Relaxed surfaces of FeWO4 (P2/c)

Miller indices refer to the conventional cell with roughly a = 4.7 Å, b = 5.7 Å, c = 5.0 Å, beta = 90.0°. A slab's termination, or an adsorbate's site, needn't be the most stable one. Unless it was free, the lattice is the bulk crystal's, which may come from another functional.

A (010) slab with OH added as an adsorbate (8 Fe, 1 H, 33 O and 8 W atoms, net moment 0.7 μB), relaxed in r2SCAN+U with the first 16 atoms held:
50
Lattice="4.9951 0 0 0.0254 9.5254 0 0 0 24.6942" pbc="T T F"
O 4.643 1.252 6.159
O 2.855 3.558 6.175
O 4.653 6.012 6.161
O 2.865 8.318 6.175
Fe 1.247 0.023 6.624
Fe 1.26 4.786 6.62
W 3.76 2.405 7.198
W 3.769 7.167 7.199
O 2.212 1.373 7.681
O 0.304 3.431 7.67
O 2.22 6.135 7.683
O 0.313 8.193 7.67
O 4.687 1.378 8.877
O 2.835 3.403 8.912
O 4.696 6.138 8.879
O 2.844 8.164 8.912
W 1.251 2.375 9.312
W 1.265 7.123 9.315
Fe 3.763 9.5 10.138
Fe 3.752 4.741 10.159
O 1.957 1.158 10.43
O 0.51 3.604 10.386
O 1.979 5.924 10.443
O 0.53 8.365 10.382
O 4.432 1.158 11.738
O 4.492 5.935 11.746
O 2.981 3.603 11.802
O 3.047 8.37 11.822
Fe 1.261 9.494 12.042
Fe 1.24 4.734 12.081
W 3.685 2.338 12.879
W 3.811 7.148 12.9
O 2.112 1.366 13.263
O 0.277 3.39 13.255
O 2.249 6.138 13.291
O 0.409 8.163 13.266
O 4.589 1.348 14.502
O 2.74 3.405 14.51
O 4.769 6.12 14.493
O 2.911 8.196 14.569
W 1.168 2.405 14.962
W 1.351 7.134 14.981
Fe 3.754 4.765 15.549
Fe 3.736 0.055 15.8
O 1.968 1.211 15.966
O 0.298 3.565 15.999
O 2.206 5.96 16.017
O 0.486 8.261 16.008
O 3.966 0.389 17.557
H 4.766 0.024 17.952

A (010) slab with O added as an adsorbate (8 Fe, 33 O and 8 W atoms, net moment 0.3 μB), relaxed in r2SCAN+U with the first 16 atoms held:
49
Lattice="4.9951 0 0 0.0254 9.5254 0 0 0 24.6942" pbc="T T F"
O 4.643 1.252 6.159
O 2.855 3.558 6.175
O 4.653 6.012 6.161
O 2.865 8.318 6.175
Fe 1.247 0.023 6.624
Fe 1.26 4.786 6.62
W 3.76 2.405 7.198
W 3.769 7.167 7.199
O 2.212 1.373 7.681
O 0.304 3.431 7.67
O 2.22 6.135 7.683
O 0.313 8.193 7.67
O 4.687 1.378 8.877
O 2.835 3.403 8.912
O 4.696 6.138 8.879
O 2.844 8.164 8.912
W 1.255 2.363 9.312
W 1.26 7.137 9.314
Fe 3.754 4.742 10.143
Fe 3.757 9.497 10.167
O 1.967 1.159 10.441
O 0.515 3.607 10.373
O 1.972 5.924 10.434
O 0.521 8.369 10.388
O 4.48 1.144 11.748
O 3.027 3.596 11.783
O 4.444 5.915 11.768
O 2.993 8.347 11.81
Fe 1.253 4.744 12.034
Fe 1.267 9.495 12.082
W 3.783 2.383 12.876
W 3.703 7.102 12.913
O 0.385 3.394 13.215
O 2.212 1.373 13.276
O 2.128 6.128 13.287
O 0.298 8.157 13.263
O 4.732 1.397 14.503
O 2.873 3.453 14.473
O 2.754 8.203 14.496
O 4.621 6.115 14.554
W 1.317 2.423 14.96
W 1.184 7.176 14.981
Fe 3.72 0.035 15.543
O 0.465 3.629 15.916
Fe 3.695 4.691 15.851
O 2.167 1.245 15.99
O 2.092 6.076 16.006
O 0.305 8.352 15.999
O 3.208 3.988 17.244

A (010) slab with O added as an adsorbate (8 Fe, 33 O and 8 W atoms, net moment 0.5 μB), relaxed in r2SCAN+U with the first 16 atoms held:
49
Lattice="4.9951 0 0 0.0254 9.5254 0 0 0 24.6942" pbc="T T F"
O 4.643 1.252 6.159
O 2.855 3.558 6.175
O 4.653 6.012 6.161
O 2.865 8.318 6.175
Fe 1.247 0.023 6.624
Fe 1.26 4.786 6.62
W 3.76 2.405 7.198
W 3.769 7.167 7.199
O 2.212 1.373 7.681
O 0.304 3.431 7.67
O 2.22 6.135 7.683
O 0.313 8.193 7.67
O 4.687 1.378 8.877
O 2.835 3.403 8.912
O 4.696 6.138 8.879
O 2.844 8.164 8.912
W 1.256 2.362 9.313
W 1.26 7.134 9.313
Fe 3.753 4.736 10.144
Fe 3.764 9.502 10.16
O 1.972 1.159 10.437
O 0.517 3.602 10.378
O 1.971 5.921 10.434
O 0.52 8.366 10.387
O 4.482 1.154 11.749
O 3.034 3.599 11.81
O 4.444 5.913 11.752
O 2.991 8.356 11.806
Fe 1.253 4.732 12.035
Fe 1.259 9.497 12.08
W 3.798 2.381 12.892
W 3.698 7.098 12.892
O 0.398 3.39 13.248
O 2.232 1.363 13.275
O 2.123 6.125 13.279
O 0.289 8.15 13.251
O 4.752 1.358 14.494
O 2.899 3.425 14.535
O 4.605 6.109 14.524
O 2.754 8.177 14.509
W 1.338 2.374 14.97
W 1.179 7.173 14.97
Fe 3.734 0.01 15.551
Fe 3.741 4.778 15.801
O 2.198 1.204 16.007
O 0.498 3.525 15.981
O 1.998 6.016 15.995
O 0.3 8.339 15.995
O 3.757 4.755 17.559

A (010) slab with O added as an adsorbate (8 Fe, 33 O and 8 W atoms, net moment 0.5 μB), relaxed in r2SCAN+U with the first 16 atoms held:
49
Lattice="4.9951 0 0 0.0254 9.5254 0 0 0 24.6942" pbc="T T F"
O 4.643 1.252 6.159
O 2.855 3.558 6.175
O 4.653 6.012 6.161
O 2.865 8.318 6.175
Fe 1.247 0.023 6.624
Fe 1.26 4.786 6.62
W 3.76 2.405 7.198
W 3.769 7.167 7.199
O 2.212 1.373 7.681
O 0.304 3.431 7.67
O 2.22 6.135 7.683
O 0.313 8.193 7.67
O 4.687 1.378 8.877
O 2.835 3.403 8.912
O 4.696 6.138 8.879
O 2.844 8.164 8.912
W 1.256 2.362 9.313
W 1.262 7.14 9.313
Fe 3.755 4.745 10.135
Fe 3.763 9.501 10.168
O 1.961 1.156 10.438
O 0.52 3.609 10.372
O 1.971 5.922 10.427
O 0.526 8.366 10.394
O 4.462 1.145 11.749
O 3.027 3.6 11.764
O 4.449 5.916 11.762
O 3.007 8.347 11.81
Fe 1.252 4.743 12.035
Fe 1.258 9.498 12.095
W 3.771 2.392 12.876
W 3.708 7.099 12.91
O 0.375 3.401 13.204
O 2.201 1.379 13.275
O 2.132 6.122 13.272
O 0.308 8.143 13.273
O 2.859 3.46 14.45
O 4.728 1.408 14.492
O 4.624 6.098 14.55
O 2.761 8.189 14.496
W 1.311 2.448 14.956
W 1.195 7.158 14.975
Fe 3.718 0.046 15.53
Fe 3.702 4.726 15.849
O 0.422 3.647 15.895
O 2.153 1.261 15.986
O 2.126 6.037 15.973
O 0.32 8.328 15.998
O 3.186 3.96 17.152

A (010) slab with O2H added as an adsorbate (8 Fe, 1 H, 34 O and 8 W atoms, net moment 0.8 μB), relaxed in r2SCAN+U with the first 16 atoms held:
51
Lattice="4.9951 0 0 0.0254 9.5254 0 0 0 24.6942" pbc="T T F"
O 4.643 1.252 6.159
O 2.855 3.558 6.175
O 4.653 6.012 6.161
O 2.865 8.318 6.175
Fe 1.247 0.023 6.624
Fe 1.26 4.786 6.62
W 3.76 2.405 7.198
W 3.769 7.167 7.199
O 2.212 1.373 7.681
O 0.304 3.431 7.67
O 2.22 6.135 7.683
O 0.313 8.193 7.67
O 4.687 1.378 8.877
O 2.835 3.403 8.912
O 4.696 6.138 8.879
O 2.844 8.164 8.912
W 1.251 2.373 9.312
W 1.265 7.124 9.314
Fe 3.764 9.498 10.143
Fe 3.754 4.742 10.157
O 1.962 1.159 10.433
O 0.509 3.604 10.384
O 1.98 5.925 10.445
O 0.526 8.365 10.38
O 4.44 1.159 11.74
O 4.49 5.934 11.75
O 2.986 3.607 11.807
O 3.045 8.37 11.832
Fe 1.266 9.494 12.036
Fe 1.245 4.741 12.07
W 3.697 2.344 12.876
W 3.808 7.144 12.904
O 2.124 1.373 13.265
O 0.294 3.388 13.257
O 2.239 6.144 13.3
O 0.405 8.163 13.267
O 4.604 1.351 14.508
O 2.758 3.411 14.518
O 4.762 6.118 14.497
O 2.898 8.202 14.579
W 1.19 2.411 14.953
W 1.34 7.141 14.986
Fe 3.758 4.771 15.575
Fe 3.765 0.06 15.77
O 1.995 1.206 15.956
O 0.317 3.561 15.995
O 2.199 5.971 16.025
O 0.443 8.266 15.996
O 4.043 0.311 17.584
O 3.59 1.546 18.127
H 2.655 1.355 18.295

A (010) slab with O2H added as an adsorbate (8 Fe, 1 H, 34 O and 8 W atoms, net moment 0.9 μB), relaxed in r2SCAN+U with the first 16 atoms held:
51
Lattice="4.9951 0 0 0.0254 9.5254 0 0 0 24.6942" pbc="T T F"
O 4.643 1.252 6.159
O 2.855 3.558 6.175
O 4.653 6.012 6.161
O 2.865 8.318 6.175
Fe 1.247 0.023 6.624
Fe 1.26 4.786 6.62
W 3.76 2.405 7.198
W 3.769 7.167 7.199
O 2.212 1.373 7.681
O 0.304 3.431 7.67
O 2.22 6.135 7.683
O 0.313 8.193 7.67
O 4.687 1.378 8.877
O 2.835 3.403 8.912
O 4.696 6.138 8.879
O 2.844 8.164 8.912
W 1.251 2.375 9.312
W 1.265 7.124 9.314
Fe 3.768 9.506 10.139
Fe 3.751 4.737 10.159
O 1.962 1.164 10.437
O 0.508 3.603 10.386
O 1.978 5.923 10.447
O 0.525 8.369 10.374
O 4.487 5.919 11.748
O 4.438 1.159 11.77
O 2.988 3.592 11.816
O 3.039 8.368 11.796
Fe 1.269 9.513 12.029
Fe 1.25 4.732 12.072
W 3.7 2.349 12.906
W 3.803 7.153 12.875
O 0.399 8.165 13.232
O 2.126 1.374 13.303
O 0.294 3.392 13.277
O 2.234 6.154 13.3
O 2.752 3.44 14.516
O 4.758 6.156 14.507
O 2.896 8.218 14.511
O 4.618 1.352 14.567
W 1.195 2.419 14.988
W 1.334 7.171 14.962
Fe 3.747 4.8 15.553
Fe 3.767 9.488 15.772
O 0.473 8.372 15.935
O 2.081 1.295 16.016
O 0.31 3.583 16.012
O 2.189 6.021 16.019
O 3.269 9.037 17.498
O 3.919 7.949 18.132
H 3.389 7.888 18.939

A (010) slab with O2H added as an adsorbate (8 Fe, 1 H, 34 O and 8 W atoms, net moment 0.8 μB), relaxed in r2SCAN+U with the first 16 atoms held:
51
Lattice="4.9951 0 0 0.0254 9.5254 0 0 0 24.6942" pbc="T T F"
O 4.643 1.252 6.159
O 2.855 3.558 6.175
O 4.653 6.012 6.161
O 2.865 8.318 6.175
Fe 1.247 0.023 6.624
Fe 1.26 4.786 6.62
W 3.76 2.405 7.198
W 3.769 7.167 7.199
O 2.212 1.373 7.681
O 0.304 3.431 7.67
O 2.22 6.135 7.683
O 0.313 8.193 7.67
O 4.687 1.378 8.877
O 2.835 3.403 8.912
O 4.696 6.138 8.879
O 2.844 8.164 8.912
W 1.251 2.376 9.311
W 1.265 7.122 9.314
Fe 3.767 9.505 10.137
Fe 3.751 4.736 10.164
O 1.961 1.163 10.435
O 0.506 3.603 10.386
O 1.98 5.922 10.446
O 0.526 8.368 10.374
O 4.492 5.92 11.749
O 4.433 1.155 11.767
O 2.982 3.588 11.815
O 3.042 8.368 11.801
Fe 1.269 9.512 12.026
Fe 1.249 4.73 12.075
W 3.69 2.34 12.906
W 3.814 7.157 12.878
O 0.412 8.162 13.232
O 2.115 1.367 13.301
O 0.28 3.392 13.27
O 2.247 6.148 13.292
O 2.738 3.431 14.512
O 4.77 6.144 14.504
O 2.92 8.209 14.526
O 4.605 1.349 14.558
W 1.173 2.414 14.984
W 1.351 7.152 14.957
Fe 3.744 4.79 15.533
Fe 3.769 9.481 15.809
O 0.518 8.35 15.938
O 2.044 1.3 16.028
O 0.295 3.584 16.009
O 2.209 6.006 16.02
O 3.44 9.034 17.597
O 4.11 0.771 17.794
H 3.358 1.369 17.946

A (010) slab with O2H added as an adsorbate (8 Fe, 1 H, 34 O and 8 W atoms, net moment 0.8 μB), relaxed in r2SCAN+U with the first 16 atoms held:
51
Lattice="4.9951 0 0 0.0254 9.5254 0 0 0 24.6942" pbc="T T F"
O 4.643 1.252 6.159
O 2.855 3.558 6.175
O 4.653 6.012 6.161
O 2.865 8.318 6.175
Fe 1.247 0.023 6.624
Fe 1.26 4.786 6.62
W 3.76 2.405 7.198
W 3.769 7.167 7.199
O 2.212 1.373 7.681
O 0.304 3.431 7.67
O 2.22 6.135 7.683
O 0.313 8.193 7.67
O 4.687 1.378 8.877
O 2.835 3.403 8.912
O 4.696 6.138 8.879
O 2.844 8.164 8.912
W 1.251 2.375 9.313
W 1.264 7.123 9.315
Fe 3.763 9.499 10.137
Fe 3.753 4.742 10.158
O 1.958 1.159 10.431
O 0.51 3.604 10.387
O 1.979 5.925 10.445
O 0.53 8.365 10.382
O 4.435 1.16 11.737
O 4.49 5.939 11.747
O 2.983 3.606 11.803
O 3.047 8.372 11.824
Fe 1.262 9.492 12.042
Fe 1.24 4.739 12.08
W 3.687 2.339 12.875
W 3.809 7.148 12.902
O 2.114 1.371 13.261
O 0.279 3.391 13.259
O 2.247 6.141 13.298
O 0.406 8.168 13.272
O 4.591 1.348 14.504
O 2.742 3.407 14.512
O 4.769 6.124 14.492
O 2.898 8.206 14.57
W 1.173 2.41 14.957
W 1.35 7.148 14.987
Fe 3.758 4.771 15.537
Fe 3.74 0.075 15.803
O 1.971 1.206 15.956
O 0.297 3.558 16.003
O 2.203 5.97 16.022
O 0.458 8.253 16.02
O 4.09 0.562 17.577
O 3.404 8.84 17.81
H 4.144 8.245 18.013

A (010) slab with O2H added as an adsorbate (8 Fe, 1 H, 34 O and 8 W atoms, net moment 0.8 μB), relaxed in r2SCAN+U with the first 16 atoms held:
51
Lattice="4.9951 0 0 0.0254 9.5254 0 0 0 24.6942" pbc="T T F"
O 4.643 1.252 6.159
O 2.855 3.558 6.175
O 4.653 6.012 6.161
O 2.865 8.318 6.175
Fe 1.247 0.023 6.624
Fe 1.26 4.786 6.62
W 3.76 2.405 7.198
W 3.769 7.167 7.199
O 2.212 1.373 7.681
O 0.304 3.431 7.67
O 2.22 6.135 7.683
O 0.313 8.193 7.67
O 4.687 1.378 8.877
O 2.835 3.403 8.912
O 4.696 6.138 8.879
O 2.844 8.164 8.912
W 1.251 2.374 9.313
W 1.264 7.124 9.315
Fe 3.763 9.498 10.14
Fe 3.753 4.742 10.155
O 1.959 1.158 10.431
O 0.511 3.604 10.386
O 1.978 5.925 10.445
O 0.529 8.365 10.382
O 4.437 1.16 11.737
O 4.487 5.936 11.747
O 2.986 3.607 11.801
O 3.045 8.37 11.827
Fe 1.262 9.492 12.044
Fe 1.241 4.739 12.076
W 3.694 2.345 12.874
W 3.805 7.144 12.904
O 2.123 1.371 13.261
O 0.289 3.389 13.256
O 2.24 6.142 13.3
O 0.401 8.164 13.27
O 4.602 1.35 14.501
O 2.755 3.406 14.513
O 4.762 6.117 14.494
O 2.897 8.2 14.576
W 1.187 2.406 14.955
W 1.339 7.139 14.988
Fe 3.758 4.766 15.573
Fe 3.764 0.058 15.77
O 1.985 1.198 15.954
O 0.318 3.56 15.998
O 2.196 5.966 16.025
O 0.448 8.26 16.005
O 4.05 0.327 17.581
O 3.6 1.574 18.101
H 2.693 1.36 18.369

A (010) slab (8 Fe, 32 O and 8 W atoms), relaxed in r2SCAN+U with the first 16 atoms held:
48
Lattice="4.9951 0 0 0.0254 9.5254 0 0 0 24.6942" pbc="T T F"
O 4.643 1.252 6.159
O 2.855 3.558 6.175
O 4.653 6.012 6.161
O 2.865 8.318 6.175
Fe 1.247 0.023 6.624
Fe 1.26 4.786 6.62
W 3.76 2.405 7.198
W 3.769 7.167 7.199
O 2.212 1.373 7.681
O 0.304 3.431 7.67
O 2.22 6.135 7.683
O 0.313 8.193 7.67
O 4.687 1.378 8.877
O 2.835 3.403 8.912
O 4.696 6.138 8.879
O 2.844 8.164 8.912
W 1.252 2.369 9.314
W 1.261 7.129 9.315
Fe 3.751 4.738 10.14
Fe 3.763 9.501 10.136
O 1.962 1.164 10.446
O 0.513 3.601 10.387
O 1.974 5.927 10.447
O 0.523 8.364 10.387
O 4.459 1.165 11.747
O 3.01 3.601 11.81
O 4.472 5.928 11.75
O 3.023 8.365 11.809
Fe 1.254 4.738 12.058
Fe 1.266 9.501 12.056
W 3.749 2.366 12.88
W 3.761 7.132 12.881
O 2.189 1.376 13.317
O 0.336 3.401 13.286
O 2.2 6.141 13.317
O 0.347 8.166 13.285
O 4.707 1.371 14.512
O 2.799 3.43 14.527
O 4.72 6.133 14.513
O 2.813 8.192 14.527
W 1.261 2.404 14.997
W 1.274 7.166 14.997
Fe 3.745 0.023 15.574
Fe 3.758 4.785 15.574
O 2.144 1.248 16.034
O 0.356 3.554 16.022
O 2.157 6.011 16.035
O 0.369 8.317 16.021
